Relaxed structures from a DFT study of Ni(CO)4 adsorbed on Al/Ni-terminated NiAl(110)

They can include metastable forms and reference structures, such as a clean host or a free molecule. Learned potentials proposed many of the starting structures, and made any amorphous part.

A slab (Al32C4Ni33O4), relaxed in rev-vdW-DF2 with the first 32 atoms held:
73
Lattice="9.9787 0 0 -3.3262 9.408 0 0 0 27.5" pbc="T T F"
Ni 0 0 6
Al 2.495 0 6
Ni 4.989 0 6
Al 7.484 0 6
Al -0.832 2.352 6
Ni 1.663 2.352 6
Al 4.158 2.352 6
Ni 6.652 2.352 6
Ni -1.663 4.704 6
Al 0.832 4.704 6
Ni 3.326 4.704 6
Al 5.821 4.704 6
Al -2.495 7.056 6
Ni 0 7.056 6
Al 2.495 7.056 6
Ni 4.989 7.056 6
Al 0.832 1.176 8.037
Ni 3.326 1.176 8.037
Al 5.821 1.176 8.037
Ni 8.316 1.176 8.037
Ni 0 3.528 8.037
Al 2.495 3.528 8.037
Ni 4.989 3.528 8.037
Al 7.484 3.528 8.037
Al -0.832 5.88 8.037
Ni 1.663 5.88 8.037
Al 4.158 5.88 8.037
Ni 6.653 5.88 8.037
Ni -1.663 8.232 8.037
Al 0.832 8.232 8.037
Ni 3.326 8.232 8.037
Al 5.821 8.232 8.037
Ni -0.001 0 10.028
Ni 4.989 0.001 10.027
Ni 1.663 2.352 10.03
Ni 6.652 2.352 10.028
Ni -1.663 4.705 10.029
Ni 3.325 4.705 10.028
Ni -0.001 7.055 10.028
Ni 4.989 7.057 10.03
Al 2.494 0 10.059
Al 7.484 0 10.058
Al -0.832 2.352 10.059
Al 4.157 2.353 10.057
Al 0.831 4.704 10.06
Al 5.82 4.705 10.059
Al -2.495 7.056 10.059
Al 2.494 7.056 10.059
Ni 3.326 1.179 11.98
Ni 8.313 1.175 11.983
Ni -0.001 3.528 11.983
Ni 4.987 3.526 11.981
Ni 1.663 5.881 11.983
Ni 6.652 5.881 11.982
Ni -1.664 8.233 11.982
Ni 3.327 8.234 11.981
Al 0.829 1.176 12.162
Al 5.819 1.176 12.162
Al 2.494 3.53 12.161
Al 7.484 3.529 12.156
Al -0.832 5.881 12.164
Al 4.157 5.878 12.163
Al 0.83 8.232 12.154
Al 5.821 8.233 12.163
O 2.667 1.237 15.61
O 7.059 3.392 15.608
O 3.455 7.916 15.65
C 3.771 1.153 15.908
C 6.445 2.473 15.917
C 2.947 8.904 15.934
Ni 5.49 1.039 16.475
C 5.467 1.045 18.286
O 5.45 1.051 19.432

A slab (Al32C4Ni33O4), relaxed in rev-vdW-DF2 with the first 32 atoms held:
73
Lattice="9.9787 0 0 -3.3262 9.408 0 0 0 27.5" pbc="T T F"
Ni 0 0 6
Al 2.495 0 6
Ni 4.989 0 6
Al 7.484 0 6
Al -0.832 2.352 6
Ni 1.663 2.352 6
Al 4.158 2.352 6
Ni 6.652 2.352 6
Ni -1.663 4.704 6
Al 0.832 4.704 6
Ni 3.326 4.704 6
Al 5.821 4.704 6
Al -2.495 7.056 6
Ni 0 7.056 6
Al 2.495 7.056 6
Ni 4.989 7.056 6
Al 0.832 1.176 8.037
Ni 3.326 1.176 8.037
Al 5.821 1.176 8.037
Ni 8.316 1.176 8.037
Ni 0 3.528 8.037
Al 2.495 3.528 8.037
Ni 4.989 3.528 8.037
Al 7.484 3.528 8.037
Al -0.832 5.88 8.037
Ni 1.663 5.88 8.037
Al 4.158 5.88 8.037
Ni 6.653 5.88 8.037
Ni -1.663 8.232 8.037
Al 0.832 8.232 8.037
Ni 3.326 8.232 8.037
Al 5.821 8.232 8.037
Ni 0 -0.001 10.028
Ni 4.99 0 10.03
Ni 1.664 2.353 10.029
Ni 6.652 2.352 10.028
Ni -1.663 4.704 10.03
Ni 3.326 4.703 10.028
Ni 0 7.056 10.028
Ni 4.99 7.057 10.027
Al 2.495 0 10.059
Al 7.484 0 10.058
Al -0.832 2.352 10.059
Al 4.158 2.352 10.059
Al 0.832 4.704 10.059
Al 5.821 4.704 10.059
Al -2.494 7.056 10.058
Al 2.495 7.056 10.059
Ni 3.326 1.176 11.982
Ni 8.315 1.174 11.982
Ni 0 3.528 11.982
Ni 4.99 3.528 11.983
Ni 1.663 5.88 11.983
Ni 6.654 5.881 11.981
Ni -1.665 8.23 11.982
Ni 3.327 8.233 11.981
Al 0.832 1.177 12.156
Al 5.821 1.178 12.162
Al 2.495 3.528 12.164
Al 7.484 3.526 12.163
Al -0.83 5.881 12.162
Al 4.157 5.88 12.155
Al 0.83 8.232 12.163
Al 5.821 8.232 12.162
O 0.673 0.935 15.608
O 6.888 5.474 15.64
O 2.867 8.336 15.636
C 0.033 0.037 15.921
C 6.414 6.476 15.931
C 3.969 8.216 15.929
Ni 5.687 8.043 16.484
C 5.683 8.039 18.294
O 5.681 8.036 19.44

A slab (Al32C4Ni33O4), relaxed in rev-vdW-DF2 with the first 32 atoms held:
73
Lattice="9.9787 0 0 -3.3262 9.408 0 0 0 27.5" pbc="T T F"
Ni 0 0 6
Al 2.495 0 6
Ni 4.989 0 6
Al 7.484 0 6
Al -0.832 2.352 6
Ni 1.663 2.352 6
Al 4.158 2.352 6
Ni 6.652 2.352 6
Ni -1.663 4.704 6
Al 0.832 4.704 6
Ni 3.326 4.704 6
Al 5.821 4.704 6
Al -2.495 7.056 6
Ni 0 7.056 6
Al 2.495 7.056 6
Ni 4.989 7.056 6
Al 0.832 1.176 8.037
Ni 3.326 1.176 8.037
Al 5.821 1.176 8.037
Ni 8.316 1.176 8.037
Ni 0 3.528 8.037
Al 2.495 3.528 8.037
Ni 4.989 3.528 8.037
Al 7.484 3.528 8.037
Al -0.832 5.88 8.037
Ni 1.663 5.88 8.037
Al 4.158 5.88 8.037
Ni 6.653 5.88 8.037
Ni -1.663 8.232 8.037
Al 0.832 8.232 8.037
Ni 3.326 8.232 8.037
Al 5.821 8.232 8.037
Ni 0 0 10.03
Ni 4.99 0 10.028
Ni 1.663 2.352 10.028
Ni 6.652 2.351 10.027
Ni -1.663 4.705 10.028
Ni 3.327 4.704 10.03
Ni 0 7.055 10.028
Ni 4.99 7.056 10.028
Al 2.494 0 10.059
Al 7.484 0 10.058
Al -0.831 2.352 10.059
Al 4.158 2.352 10.058
Al 0.832 4.704 10.059
Al 5.821 4.704 10.059
Al -2.495 7.056 10.06
Al 2.495 7.056 10.059
Ni 3.328 1.177 11.982
Ni 8.315 1.174 11.981
Ni 0 3.527 11.983
Ni 4.989 3.527 11.981
Ni 1.663 5.88 11.981
Ni 6.652 5.879 11.983
Ni -1.663 8.232 11.982
Ni 3.327 8.234 11.982
Al 0.833 1.176 12.163
Al 5.821 1.176 12.163
Al 2.493 3.527 12.162
Al 7.484 3.528 12.156
Al -0.832 5.88 12.164
Al 4.157 5.882 12.163
Al 0.831 8.231 12.155
Al 5.821 8.23 12.162
O 8.751 1.129 15.638
O 4.599 3.803 15.63
O 1.061 8.326 15.6
C 7.644 1.198 15.926
C 5.12 2.824 15.922
C 1.66 9.254 15.913
Ni 5.918 1.293 16.476
C 5.915 1.294 18.286
O 5.911 1.294 19.432

A slab (Al32C4Ni33O4), relaxed in rev-vdW-DF2 with the first 32 atoms held:
73
Lattice="9.9787 0 0 -3.3262 9.408 0 0 0 27.5" pbc="T T F"
Ni 0 0 6
Al 2.495 0 6
Ni 4.989 0 6
Al 7.484 0 6
Al -0.832 2.352 6
Ni 1.663 2.352 6
Al 4.158 2.352 6
Ni 6.652 2.352 6
Ni -1.663 4.704 6
Al 0.832 4.704 6
Ni 3.326 4.704 6
Al 5.821 4.704 6
Al -2.495 7.056 6
Ni 0 7.056 6
Al 2.495 7.056 6
Ni 4.989 7.056 6
Al 0.832 1.176 8.037
Ni 3.326 1.176 8.037
Al 5.821 1.176 8.037
Ni 8.316 1.176 8.037
Ni 0 3.528 8.037
Al 2.495 3.528 8.037
Ni 4.989 3.528 8.037
Al 7.484 3.528 8.037
Al -0.832 5.88 8.037
Ni 1.663 5.88 8.037
Al 4.158 5.88 8.037
Ni 6.653 5.88 8.037
Ni -1.663 8.232 8.037
Al 0.832 8.232 8.037
Ni 3.326 8.232 8.037
Al 5.821 8.232 8.037
Ni 0.001 0 10.029
Ni 4.989 -0.001 10.028
Ni 1.663 2.35 10.028
Ni 6.653 2.352 10.03
Ni -1.663 4.703 10.028
Ni 3.327 4.705 10.027
Ni 0.001 7.056 10.03
Ni 4.99 7.055 10.029
Al 2.495 -0.001 10.06
Al 7.484 0 10.059
Al -0.831 2.352 10.059
Al 4.158 2.351 10.059
Al 0.832 4.704 10.059
Al 5.822 4.704 10.058
Al -2.494 7.055 10.059
Al 2.495 7.056 10.058
Ni 3.327 1.176 11.983
Ni 8.316 1.175 11.982
Ni 0.001 3.527 11.982
Ni 4.992 3.528 11.98
Ni 1.665 5.881 11.981
Ni 6.651 5.878 11.982
Ni -1.663 8.231 11.983
Ni 3.326 8.229 11.983
Al 0.832 1.176 12.164
Al 5.822 1.173 12.162
Al 2.495 3.527 12.154
Al 7.486 3.528 12.162
Al -0.833 5.879 12.162
Al 4.158 5.878 12.162
Al 0.832 8.233 12.163
Al 5.822 8.232 12.158
O 5.309 2.925 15.62
O 1.216 5.697 15.643
O 5.642 7.793 15.628
C 4.807 3.912 15.919
C 2.322 5.598 15.931
C 5.016 6.881 15.933
Ni 4.043 5.456 16.483
C 4.036 5.438 18.294
O 4.032 5.426 19.44

A slab (Al32C4Ni33O4), relaxed in rev-vdW-DF2 with the first 32 atoms held:
73
Lattice="9.9787 0 0 -3.3262 9.408 0 0 0 27.5" pbc="T T F"
Ni 0 0 6
Al 2.495 0 6
Ni 4.989 0 6
Al 7.484 0 6
Al -0.832 2.352 6
Ni 1.663 2.352 6
Al 4.158 2.352 6
Ni 6.652 2.352 6
Ni -1.663 4.704 6
Al 0.832 4.704 6
Ni 3.326 4.704 6
Al 5.821 4.704 6
Al -2.495 7.056 6
Ni 0 7.056 6
Al 2.495 7.056 6
Ni 4.989 7.056 6
Al 0.832 1.176 8.037
Ni 3.326 1.176 8.037
Al 5.821 1.176 8.037
Ni 8.316 1.176 8.037
Ni 0 3.528 8.037
Al 2.495 3.528 8.037
Ni 4.989 3.528 8.037
Al 7.484 3.528 8.037
Al -0.832 5.88 8.037
Ni 1.663 5.88 8.037
Al 4.158 5.88 8.037
Ni 6.653 5.88 8.037
Ni -1.663 8.232 8.037
Al 0.832 8.232 8.037
Ni 3.326 8.232 8.037
Al 5.821 8.232 8.037
Ni 0 0 10.028
Ni 4.989 -0.001 10.029
Ni 1.663 2.352 10.03
Ni 6.653 2.353 10.028
Ni -1.664 4.703 10.027
Ni 3.326 4.704 10.028
Ni 0.001 7.057 10.028
Ni 4.99 7.056 10.03
Al 2.494 0 10.059
Al 7.485 0 10.059
Al -0.832 2.352 10.058
Al 4.157 2.352 10.059
Al 0.832 4.704 10.059
Al 5.821 4.704 10.058
Al -2.495 7.056 10.059
Al 2.495 7.056 10.059
Ni 3.326 1.176 11.982
Ni 8.316 1.178 11.982
Ni -0.001 3.527 11.981
Ni 4.991 3.529 11.982
Ni 1.663 5.88 11.983
Ni 6.651 5.879 11.981
Ni -1.663 8.232 11.983
Ni 3.326 8.232 11.982
Al 0.832 1.174 12.162
Al 5.82 1.175 12.155
Al 2.497 3.528 12.163
Al 7.484 3.528 12.162
Al -0.831 5.88 12.155
Al 4.156 5.879 12.162
Al 0.831 8.232 12.164
Al 5.821 8.234 12.163
O 5.983 1.369 15.604
O 0.447 3.414 15.627
O 6.371 6.239 15.63
C 6.617 2.273 15.916
C -0.656 3.525 15.919
C 6.859 5.243 15.921
Ni 7.604 3.685 16.474
C 7.61 3.69 18.285
O 7.612 3.692 19.431

A slab (Al32C4Ni33O4), relaxed in rev-vdW-DF2 with the first 32 atoms held:
73
Lattice="9.9787 0 0 -3.3262 9.408 0 0 0 27.5" pbc="T T F"
Ni 0 0 6
Al 2.495 0 6
Ni 4.989 0 6
Al 7.484 0 6
Al -0.832 2.352 6
Ni 1.663 2.352 6
Al 4.158 2.352 6
Ni 6.652 2.352 6
Ni -1.663 4.704 6
Al 0.832 4.704 6
Ni 3.326 4.704 6
Al 5.821 4.704 6
Al -2.495 7.056 6
Ni 0 7.056 6
Al 2.495 7.056 6
Ni 4.989 7.056 6
Al 0.832 1.176 8.037
Ni 3.326 1.176 8.037
Al 5.821 1.176 8.037
Ni 8.316 1.176 8.037
Ni 0 3.528 8.037
Al 2.495 3.528 8.037
Ni 4.989 3.528 8.037
Al 7.484 3.528 8.037
Al -0.832 5.88 8.037
Ni 1.663 5.88 8.037
Al 4.158 5.88 8.037
Ni 6.653 5.88 8.037
Ni -1.663 8.232 8.037
Al 0.832 8.232 8.037
Ni 3.326 8.232 8.037
Al 5.821 8.232 8.037
Al 2.49 0.011 10.039
Ni 1.667 2.37 10.015
Al 4.159 2.354 10.042
Ni -1.662 4.706 10.034
Al 0.83 4.716 10.05
Ni 3.321 4.706 10.021
Al 5.813 4.699 10.043
Al 2.48 7.043 10.04
Al -2.494 7.056 10.045
Ni -0.008 7.065 10.031
Ni 1.654 9.4 10.014
Al 7.489 0.012 10.089
Ni 6.685 2.341 10.102
Al 9.148 2.346 10.083
Ni 4.981 7.074 10.052
Ni 6.63 9.397 10.081
Ni -1.654 8.245 11.945
Ni 3.269 8.191 11.936
Ni 3.316 1.192 11.971
Ni 4.965 3.537 11.962
Ni 0.02 3.575 11.969
Ni 1.649 5.882 11.987
Ni 6.646 5.861 11.954
Al 0.868 1.205 12.084
Al 5.742 1.169 12.114
Ni 8.258 1.207 12.173
Al 2.491 3.542 12.174
Al 7.474 3.569 12.177
Al -0.839 5.902 12.169
Al 4.14 5.871 12.158
Al 0.813 8.238 12.177
Al 5.861 8.152 12.219
C 8.501 0.385 13.753
O 5.605 8.742 14.225
Ni 7.772 1.98 14.68
C 6.999 3.636 14.857
O 6.537 4.566 15.352
C 6.522 0.976 15.539
C -0.637 2.263 15.563
O 5.767 0.339 16.118
O 0.342 2.415 16.137
